Relaxed structures from a DFT study of RuH(PF3)3 adsorbed on Ru/Si-terminated CsCl-type RuSi(110)

They can include metastable forms and reference structures, such as a clean host or a free molecule. Learned potentials proposed many of the starting structures, and made any amorphous part.

A slab (F9HP3Ru57Si56), relaxed in rev-vdW-DF2 with the first 56 atoms held:
126
Lattice="14.3579 0 0 -4.786 11.8446 0 0 0 25" pbc="T T F"
Si 3.59 0 6
Si 10.768 0 6
Ru 1.196 0.846 6
Ru 8.375 0.846 6
Si 5.982 1.692 6
Si 13.161 1.692 6
Ru 3.59 2.538 6
Ru 10.768 2.538 6
Si 1.196 3.384 6
Si 8.375 3.384 6
Ru -1.196 4.23 6
Ru 5.982 4.23 6
Si 3.59 5.076 6
Si 10.768 5.076 6
Ru 1.196 5.922 6
Ru 8.375 5.922 6
Si -1.196 6.768 6
Si 5.982 6.768 6
Ru 3.59 7.614 6
Ru 10.768 7.614 6
Si 1.197 8.46 6
Si 8.375 8.46 6
Ru -1.196 9.306 6
Ru 5.982 9.306 6
Si -3.59 10.152 6
Si 3.59 10.152 6
Ru 1.197 10.999 6
Ru 8.375 10.999 6
Si 0 0 8.072
Si 7.179 0 8.072
Ru 4.786 0.846 8.072
Ru 11.965 0.846 8.072
Si 2.393 1.692 8.072
Si 9.572 1.692 8.072
Ru 0 2.538 8.072
Ru 7.179 2.538 8.072
Si 4.786 3.384 8.072
Si 11.965 3.384 8.072
Ru 2.393 4.23 8.072
Ru 9.572 4.23 8.072
Si 0 5.076 8.072
Si 7.179 5.076 8.072
Ru -2.393 5.922 8.072
Ru 4.786 5.922 8.072
Si 2.393 6.768 8.072
Si 9.572 6.768 8.072
Ru 0 7.614 8.072
Ru 7.179 7.614 8.072
Si -2.393 8.46 8.072
Si 4.786 8.46 8.072
Ru 2.393 9.306 8.072
Ru 9.572 9.306 8.072
Si 0 10.152 8.072
Si 7.179 10.152 8.072
Ru -2.393 10.999 8.072
Ru 4.786 10.999 8.072
Ru 1.2 0.85 10.085
Ru 8.374 0.854 10.099
Ru 3.595 2.539 10.089
Ru 10.762 2.54 10.081
Ru -1.197 4.231 10.084
Ru 5.975 4.242 10.105
Ru 1.204 5.918 10.084
Ru 8.371 5.92 10.089
Ru 3.595 7.604 10.096
Ru 10.766 7.61 10.086
Ru -1.192 9.304 10.083
Ru 5.982 9.297 10.08
Ru 1.2 11.009 10.073
Ru 8.372 10.998 10.08
Si 5.978 1.691 10.193
Si 13.155 1.691 10.18
Si 1.188 3.378 10.184
Si 8.377 3.389 10.193
Si 3.574 5.064 10.188
Si 10.777 5.08 10.182
Si -1.191 6.769 10.182
Si 5.998 6.78 10.188
Si 1.197 8.464 10.18
Si 8.384 8.468 10.185
Si -3.588 10.153 10.18
Si 3.59 10.152 10.181
Si -1.201 11.836 10.183
Si 5.982 11.841 10.181
Ru 4.764 0.819 12.114
Ru 11.958 0.849 12.119
Ru -0.023 2.522 12.124
Ru 7.185 2.529 12.143
Ru 2.369 4.205 12.117
Ru 9.602 4.243 12.114
Ru -2.376 5.938 12.125
Ru 4.763 5.956 12.149
Ru 0.013 7.606 12.121
Ru 7.209 7.631 12.116
Ru 2.371 9.33 12.116
Ru 9.59 9.324 12.123
Ru -2.406 10.983 12.123
Ru 4.801 10.979 12.12
Si 7.189 0.001 12.245
Si 9.575 1.683 12.25
Si 14.354 0.001 12.324
Si 2.354 1.657 12.27
Si 4.772 3.348 12.303
Si 11.975 3.387 12.297
Si -0.014 5.068 12.287
Si 7.211 5.084 12.302
Si 2.394 6.786 12.256
Si 9.61 6.799 12.267
Si -2.382 8.461 12.322
Si 4.766 8.465 12.255
Si -0.026 10.127 12.308
Si 7.202 10.176 12.296
H 4.909 5.75 13.905
Ru 5.941 4.286 14.323
F 2.728 4.418 15.14
F 6.681 1.13 15.24
F 8.658 2.52 15.247
F 6.886 7.356 15.159
P 7.085 2.656 15.303
P 4.137 3.812 15.551
P 6.997 5.824 15.555
F 8.566 5.765 15.745
F 3.672 2.315 15.758
F 7.002 2.765 16.888
F 4.104 4.245 17.067
F 6.615 5.982 17.076

A slab (F9HP3Ru57Si56), relaxed in rev-vdW-DF2 with the first 56 atoms held:
126
Lattice="14.3579 0 0 -4.786 11.8446 0 0 0 25" pbc="T T F"
Si 3.59 0 6
Si 10.768 0 6
Ru 1.196 0.846 6
Ru 8.375 0.846 6
Si 5.982 1.692 6
Si 13.161 1.692 6
Ru 3.59 2.538 6
Ru 10.768 2.538 6
Si 1.196 3.384 6
Si 8.375 3.384 6
Ru -1.196 4.23 6
Ru 5.982 4.23 6
Si 3.59 5.076 6
Si 10.768 5.076 6
Ru 1.196 5.922 6
Ru 8.375 5.922 6
Si -1.196 6.768 6
Si 5.982 6.768 6
Ru 3.59 7.614 6
Ru 10.768 7.614 6
Si 1.197 8.46 6
Si 8.375 8.46 6
Ru -1.196 9.306 6
Ru 5.982 9.306 6
Si -3.59 10.152 6
Si 3.59 10.152 6
Ru 1.197 10.999 6
Ru 8.375 10.999 6
Si 0 0 8.072
Si 7.179 0 8.072
Ru 4.786 0.846 8.072
Ru 11.965 0.846 8.072
Si 2.393 1.692 8.072
Si 9.572 1.692 8.072
Ru 0 2.538 8.072
Ru 7.179 2.538 8.072
Si 4.786 3.384 8.072
Si 11.965 3.384 8.072
Ru 2.393 4.23 8.072
Ru 9.572 4.23 8.072
Si 0 5.076 8.072
Si 7.179 5.076 8.072
Ru -2.393 5.922 8.072
Ru 4.786 5.922 8.072
Si 2.393 6.768 8.072
Si 9.572 6.768 8.072
Ru 0 7.614 8.072
Ru 7.179 7.614 8.072
Si -2.393 8.46 8.072
Si 4.786 8.46 8.072
Ru 2.393 9.306 8.072
Ru 9.572 9.306 8.072
Si 0 10.152 8.072
Si 7.179 10.152 8.072
Ru -2.393 10.999 8.072
Ru 4.786 10.999 8.072
Ru 1.196 0.837 10.081
Ru 8.38 0.844 10.083
Ru 3.586 2.538 10.08
Ru 10.771 2.549 10.073
Ru -1.199 4.238 10.1
Ru 5.986 4.234 10.085
Ru 1.19 5.924 10.081
Ru 8.381 5.923 10.089
Ru 3.589 7.615 10.084
Ru 10.761 7.626 10.105
Ru -1.201 9.305 10.089
Ru 5.989 9.302 10.084
Ru 1.194 10.994 10.086
Ru 8.381 10.988 10.096
Si 3.598 0.007 10.185
Si 10.769 0.004 10.18
Si 5.983 1.692 10.18
Si 13.162 1.691 10.181
Si 1.196 3.38 10.181
Si 8.37 3.376 10.183
Si 3.583 5.075 10.18
Si 10.764 5.075 10.193
Si -1.195 6.773 10.193
Si 5.974 6.762 10.184
Si 8.36 8.448 10.189
Si 1.205 8.464 10.182
Si -3.574 10.165 10.188
Si 3.594 10.153 10.182
Ru 4.804 0.864 12.123
Ru 11.943 0.87 12.116
Ru 0.015 2.518 12.12
Ru 7.166 2.523 12.123
Ru 2.386 4.233 12.119
Ru 9.55 4.203 12.114
Ru -2.387 5.914 12.143
Ru 4.763 5.906 12.124
Ru 0.03 7.627 12.114
Ru 7.155 7.588 12.117
Ru 2.409 9.322 12.125
Ru 9.549 9.34 12.15
Ru -2.363 11.016 12.116
Ru 4.799 10.991 12.121
Si 11.975 3.385 12.245
Si 0.003 5.067 12.25
Si 7.19 0.001 12.322
Si 14.338 0.004 12.255
Si 2.416 1.715 12.297
Si 9.546 1.667 12.308
Si 4.782 3.385 12.324
Si 7.14 5.041 12.27
Si 9.557 6.732 12.304
Si 2.403 6.772 12.297
Si -2.361 8.468 12.302
Si 4.772 8.452 12.287
Si 0.038 10.183 12.267
Si 7.179 10.17 12.256
H 9.694 9.134 13.906
Ru 10.726 7.67 14.324
F 7.514 7.803 15.142
F 11.465 4.514 15.239
F -0.915 5.904 15.248
F -2.685 10.739 15.159
P 11.87 6.039 15.303
P 8.922 7.198 15.553
P -2.575 9.207 15.555
F -1.006 9.148 15.746
F 8.458 5.701 15.762
F 11.787 6.148 16.888
F 8.891 7.633 17.068
F -2.957 9.365 17.076

A slab (F9HP3Ru57Si56), relaxed in rev-vdW-DF2 with the first 56 atoms held:
126
Lattice="14.3579 0 0 -4.786 11.8446 0 0 0 25" pbc="T T F"
Si 3.59 0 6
Si 10.768 0 6
Ru 1.196 0.846 6
Ru 8.375 0.846 6
Si 5.982 1.692 6
Si 13.161 1.692 6
Ru 3.59 2.538 6
Ru 10.768 2.538 6
Si 1.196 3.384 6
Si 8.375 3.384 6
Ru -1.196 4.23 6
Ru 5.982 4.23 6
Si 3.59 5.076 6
Si 10.768 5.076 6
Ru 1.196 5.922 6
Ru 8.375 5.922 6
Si -1.196 6.768 6
Si 5.982 6.768 6
Ru 3.59 7.614 6
Ru 10.768 7.614 6
Si 1.197 8.46 6
Si 8.375 8.46 6
Ru -1.196 9.306 6
Ru 5.982 9.306 6
Si -3.59 10.152 6
Si 3.59 10.152 6
Ru 1.197 10.999 6
Ru 8.375 10.999 6
Si 0 0 8.072
Si 7.179 0 8.072
Ru 4.786 0.846 8.072
Ru 11.965 0.846 8.072
Si 2.393 1.692 8.072
Si 9.572 1.692 8.072
Ru 0 2.538 8.072
Ru 7.179 2.538 8.072
Si 4.786 3.384 8.072
Si 11.965 3.384 8.072
Ru 2.393 4.23 8.072
Ru 9.572 4.23 8.072
Si 0 5.076 8.072
Si 7.179 5.076 8.072
Ru -2.393 5.922 8.072
Ru 4.786 5.922 8.072
Si 2.393 6.768 8.072
Si 9.572 6.768 8.072
Ru 0 7.614 8.072
Ru 7.179 7.614 8.072
Si -2.393 8.46 8.072
Si 4.786 8.46 8.072
Ru 2.393 9.306 8.072
Ru 9.572 9.306 8.072
Si 0 10.152 8.072
Si 7.179 10.152 8.072
Ru -2.393 10.999 8.072
Ru 4.786 10.999 8.072
Ru 1.202 0.849 10.085
Ru 8.376 0.848 10.083
Ru 3.591 2.54 10.088
Ru 10.777 2.536 10.083
Ru -1.191 4.223 10.103
Ru 5.984 4.23 10.084
Ru 1.197 5.911 10.084
Ru 8.382 5.923 10.081
Ru 3.584 7.615 10.082
Ru 10.774 7.624 10.08
Ru -1.198 9.316 10.103
Ru 5.982 9.311 10.087
Ru 1.19 11.004 10.088
Ru 8.378 10.999 10.077
Si 3.591 0 10.194
Si 5.987 1.693 10.184
Si 13.161 1.691 10.194
Si 1.197 3.386 10.194
Si 8.382 3.385 10.18
Si 3.591 5.081 10.185
Si 10.77 5.08 10.184
Si -1.196 6.767 10.188
Si 5.982 6.769 10.18
Si 1.195 8.457 10.186
Si 8.369 8.457 10.178
Si -3.59 10.151 10.194
Si 3.583 10.152 10.183
Si 5.977 11.839 10.178
Ru 11.945 0.822 12.111
Ru 4.793 0.856 12.121
Ru 7.195 2.552 12.121
Ru 2.407 4.234 12.121
Ru 9.581 4.221 12.121
Ru 4.797 5.939 12.12
Ru 11.948 5.94 12.124
Ru 0.014 7.596 12.124
Ru 7.169 7.601 12.12
Ru 2.385 9.31 12.123
Ru 9.542 9.29 12.11
Ru 4.768 10.992 12.124
Ru 0.003 2.535 12.154
Si 4.828 3.419 12.228
Ru -2.395 11.002 12.154
Si 7.181 0.004 12.285
Si 2.372 1.681 12.285
Si 9.566 1.687 12.289
Si 11.97 3.392 12.261
Si -0.012 5.071 12.281
Si 7.192 5.081 12.318
Si 9.552 6.748 12.301
Si 2.409 6.781 12.294
Si -2.385 8.463 12.258
Si 4.783 8.466 12.313
Si -0.004 10.145 12.284
Si 7.139 10.122 12.283
Si 9.566 11.834 12.299
H 9.425 11.734 14.138
Ru 1.199 0.847 14.4
F 4.382 1.645 15.206
F 2.984 3.597 15.213
F 12.509 1.717 15.306
F -3.762 9.528 15.311
P 2.855 2.028 15.365
P -0.314 1.952 15.588
P -3.037 10.901 15.589
F -0.319 3.527 15.691
F -1.551 10.382 15.689
F 2.82 1.997 16.944
F -0.359 1.664 17.14
F -3.32 10.956 17.142

A slab (F9HP3Ru57Si56), relaxed in rev-vdW-DF2 with the first 56 atoms held:
126
Lattice="14.3579 0 0 -4.786 11.8446 0 0 0 25" pbc="T T F"
Si 3.59 0 6
Si 10.768 0 6
Ru 1.196 0.846 6
Ru 8.375 0.846 6
Si 5.982 1.692 6
Si 13.161 1.692 6
Ru 3.59 2.538 6
Ru 10.768 2.538 6
Si 1.196 3.384 6
Si 8.375 3.384 6
Ru -1.196 4.23 6
Ru 5.982 4.23 6
Si 3.59 5.076 6
Si 10.768 5.076 6
Ru 1.196 5.922 6
Ru 8.375 5.922 6
Si -1.196 6.768 6
Si 5.982 6.768 6
Ru 3.59 7.614 6
Ru 10.768 7.614 6
Si 1.197 8.46 6
Si 8.375 8.46 6
Ru -1.196 9.306 6
Ru 5.982 9.306 6
Si -3.59 10.152 6
Si 3.59 10.152 6
Ru 1.197 10.999 6
Ru 8.375 10.999 6
Si 0 0 8.072
Si 7.179 0 8.072
Ru 4.786 0.846 8.072
Ru 11.965 0.846 8.072
Si 2.393 1.692 8.072
Si 9.572 1.692 8.072
Ru 0 2.538 8.072
Ru 7.179 2.538 8.072
Si 4.786 3.384 8.072
Si 11.965 3.384 8.072
Ru 2.393 4.23 8.072
Ru 9.572 4.23 8.072
Si 0 5.076 8.072
Si 7.179 5.076 8.072
Ru -2.393 5.922 8.072
Ru 4.786 5.922 8.072
Si 2.393 6.768 8.072
Si 9.572 6.768 8.072
Ru 0 7.614 8.072
Ru 7.179 7.614 8.072
Si -2.393 8.46 8.072
Si 4.786 8.46 8.072
Ru 2.393 9.306 8.072
Ru 9.572 9.306 8.072
Si 0 10.152 8.072
Si 7.179 10.152 8.072
Ru -2.393 10.999 8.072
Ru 4.786 10.999 8.072
Ru 1.19 0.847 10.08
Ru 8.381 0.846 10.089
Ru 3.589 2.539 10.084
Ru 10.761 2.55 10.105
Ru -1.201 4.228 10.089
Ru 5.989 4.226 10.084
Ru 1.194 5.917 10.086
Ru 8.381 5.912 10.096
Ru 3.594 7.612 10.083
Ru 10.768 7.605 10.08
Ru -1.199 9.306 10.08
Ru 5.986 9.316 10.073
Ru 1.2 11.003 10.086
Ru 8.373 11.006 10.1
Si 10.764 -0.001 10.193
Si 5.974 1.685 10.184
Si 13.163 1.697 10.193
Si 1.205 3.388 10.183
Si 8.36 3.372 10.189
Si 3.595 5.077 10.182
Si 10.784 5.088 10.188
Si -1.188 6.776 10.185
Si 5.983 6.772 10.18
Si 1.198 8.461 10.18
Si 8.376 8.46 10.181
Si -3.59 10.148 10.181
Si 3.585 10.144 10.183
Si -1.202 11.843 10.18
Ru 4.763 0.83 12.124
Ru 11.971 0.838 12.144
Ru 7.155 2.512 12.116
Ru 0.03 2.551 12.114
Ru 2.41 4.246 12.125
Ru 9.549 4.265 12.15
Ru -2.362 5.94 12.116
Ru 4.798 5.914 12.121
Ru 0.019 7.632 12.123
Ru 7.157 7.638 12.116
Ru 2.38 9.292 12.124
Ru 9.587 9.286 12.12
Ru -2.4 11.001 12.119
Ru 4.764 10.972 12.113
Si 7.19 10.153 12.245
Si -4.783 11.835 12.249
Si 2.403 1.695 12.297
Si 9.558 1.656 12.304
Si 4.772 3.376 12.287
Si 11.998 3.393 12.303
Si 0.039 5.107 12.268
Si 7.179 5.093 12.256
Si 2.404 6.769 12.322
Si 9.554 6.773 12.254
Si 4.761 8.435 12.308
Si -2.369 8.483 12.297
Si -0.004 10.153 12.324
Si 2.355 11.81 12.27
H 9.695 4.059 13.903
Ru 10.726 2.595 14.324
F 13.45 0.836 15.242
F 7.519 2.734 15.159
F 11.67 5.665 15.168
F 6.69 11.283 15.235
P 11.877 0.966 15.298
P 8.925 2.115 15.555
P 11.781 4.132 15.558
F 8.453 0.618 15.74
F -1.008 4.072 15.747
F 11.795 1.073 16.883
F 8.905 2.522 17.077
F 11.401 4.286 17.08
